Relaxed crystal structures

KGaO2 (I-42d), relaxed in HSE06:
{"group": "I-42d", "cell": {"a": 5.623, "c": 7.735}, "sites": [["Ga", "4a", 0, 0, 0], ["K", "4b", 0, 0, 0.5], ["O", "8d", 0.1262, 0.25, 0.125]]}

LiZn2GaO4 (I-4), relaxed in HSE06:
{"group": "I-4", "cell": {"a": 4.483, "c": 9.007}, "sites": [["Zn", "2a", 0, 0, 0], ["Ga", "2b", 0, 0, 0.5], ["Zn", "2c", 0, 0.5, 0.25], ["Li", "2d", 0, 0.5, 0.75], ["O", "8g", 0.2616, 0.2622, 0.1199]]}

ScGa15N16 (I-43m), relaxed in HSE06:
{"group": "I-43m", "cell": {"a": 9.043}, "sites": [["Sc", "2a", 0, 0, 0], ["Ga", "6b", 0, 0.5, 0.5], ["Ga", "24g", 0.2519, 0.2519, 0.0009], ["N", "8c", 0.1314, 0.1314, 0.1314], ["N", "24g", 0.3761, 0.3761, 0.1254]]}

InGa15N16 (I-43m), relaxed in HSE06:
{"group": "I-43m", "cell": {"a": 9.056}, "sites": [["In", "2a", 0, 0, 0], ["Ga", "6b", 0, 0.5, 0.5], ["Ga", "24g", 0.2524, 0.2524, 0.0006], ["N", "8c", 0.1344, 0.1344, 0.1344], ["N", "24g", 0.3764, 0.3764, 0.1255]]}
